Relaxed crystal structures

Mn4NiBi4 (P4/mcc), relaxed in r2SCAN:
{"group": "P4/mcc", "cell": {"a": 10.273, "c": 4.702}, "sites": [["Ni", "2a", 0, 0, 0.25], ["Mn", "8m", 0.1946, 0.0776, 0], ["Bi", "8m", 0.1516, 0.3527, 0]]}

Mn4NiSn4 (P4/mcc), relaxed in r2SCAN:
{"group": "P4/mcc", "cell": {"a": 8.388, "c": 5.342}, "sites": [["Ni", "2a", 0, 0, 0.25], ["Mn", "8m", 0.2287, 0.101, 0], ["Sn", "8m", 0.1715, 0.4265, 0]]}

Mn4NiBi2 (I4/mcm), relaxed in r2SCAN:
{"group": "I4/mcm", "cell": {"a": 10.41, "c": 4.975}, "sites": [["Ni", "4a", 0, 0, 0.25], ["Mn", "16k", 0.0818, 0.1893, 0], ["Bi", "8h", 0.141, 0.641, 0]]}

Mn4NiTe2 (I4/mcm), relaxed in r2SCAN:
{"group": "I4/mcm", "cell": {"a": 10.34, "c": 5.07}, "sites": [["Ni", "4a", 0, 0, 0.25], ["Mn", "16k", 0.0805, 0.1904, 0], ["Te", "8h", 0.1463, 0.6463, 0]]}

Mn4NiSb2 (I4/mcm), relaxed in r2SCAN:
{"group": "I4/mcm", "cell": {"a": 10.119, "c": 4.944}, "sites": [["Ni", "4a", 0, 0, 0.25], ["Mn", "16k", 0.0817, 0.1969, 0], ["Sb", "8h", 0.1455, 0.6455, 0]]}

Mn4NiBi3 (P2/m), relaxed in r2SCAN:
{"group": "P2/m", "cell": {"a": 4.826, "b": 8.543, "c": 9.018, "beta": 101.03}, "sites": [["Mn", "2i", 0, 0.2546, 0], ["Mn", "2m", 0.0721, 0, 0.2308], ["Mn", "4o", 0.4395, 0.1855, 0.8253], ["Ni", "2m", 0.256, 0, 0.0003], ["Bi", "1e", 0.5, 0.5, 0], ["Bi", "1g", 0.5, 0, 0.5], ["Bi", "4o", 0.1206, 0.3098, 0.3277]]}

Mn3FeNiBi2 (Ima2), relaxed in r2SCAN:
{"group": "Ima2", "cell": {"a": 4.789, "b": 10.345, "c": 10.559}, "sites": [["Ni", "4a", 0, 0, 0], ["Fe", "4b", 0.25, 0.0704, 0.1907], ["Mn", "4b", 0.25, 0.8109, 0.0935], ["Mn", "4b", 0.25, 0.9176, 0.8134], ["Mn", "4b", 0.25, 0.1924, 0.9212], ["Bi", "4b", 0.25, 0.1462, 0.6463], ["Bi", "4b", 0.25, 0.8628, 0.3652]]}

Mn4NiBiTe (Ima2), relaxed in r2SCAN:
{"group": "Ima2", "cell": {"a": 5.032, "b": 10.416, "c": 10.413}, "sites": [["Ni", "4a", 0, 0, 0], ["Mn", "4b", 0.25, 0.0828, 0.1881], ["Mn", "4b", 0.25, 0.8095, 0.0794], ["Mn", "4b", 0.25, 0.9196, 0.8094], ["Mn", "4b", 0.25, 0.1882, 0.9175], ["Bi", "4b", 0.25, 0.136, 0.6368], ["Te", "4b", 0.25, 0.8521, 0.3498]]}

Mn16Ni3ZnBi8 (P422), relaxed in r2SCAN:
{"group": "P422", "cell": {"a": 10.465, "c": 5.004}, "sites": [["Zn", "1a", 0, 0, 0], ["Ni", "1b", 0, 0, 0.5], ["Ni", "1c", 0.5, 0.5, 0], ["Ni", "1d", 0.5, 0.5, 0.5], ["Mn", "8p", 0.0846, 0.196, 0.2602], ["Mn", "8p", 0.5817, 0.688, 0.7495], ["Bi", "8p", 0.1408, 0.6404, 0.2451]]}

Mn16CoNi3Bi8 (P422), relaxed in r2SCAN:
{"group": "P422", "cell": {"a": 10.388, "c": 4.974}, "sites": [["Co", "1a", 0, 0, 0], ["Ni", "1b", 0, 0, 0.5], ["Ni", "1c", 0.5, 0.5, 0], ["Ni", "1d", 0.5, 0.5, 0.5], ["Mn", "8p", 0.0806, 0.1877, 0.2473], ["Mn", "8p", 0.5813, 0.6899, 0.75], ["Bi", "8p", 0.142, 0.6419, 0.2516]]}
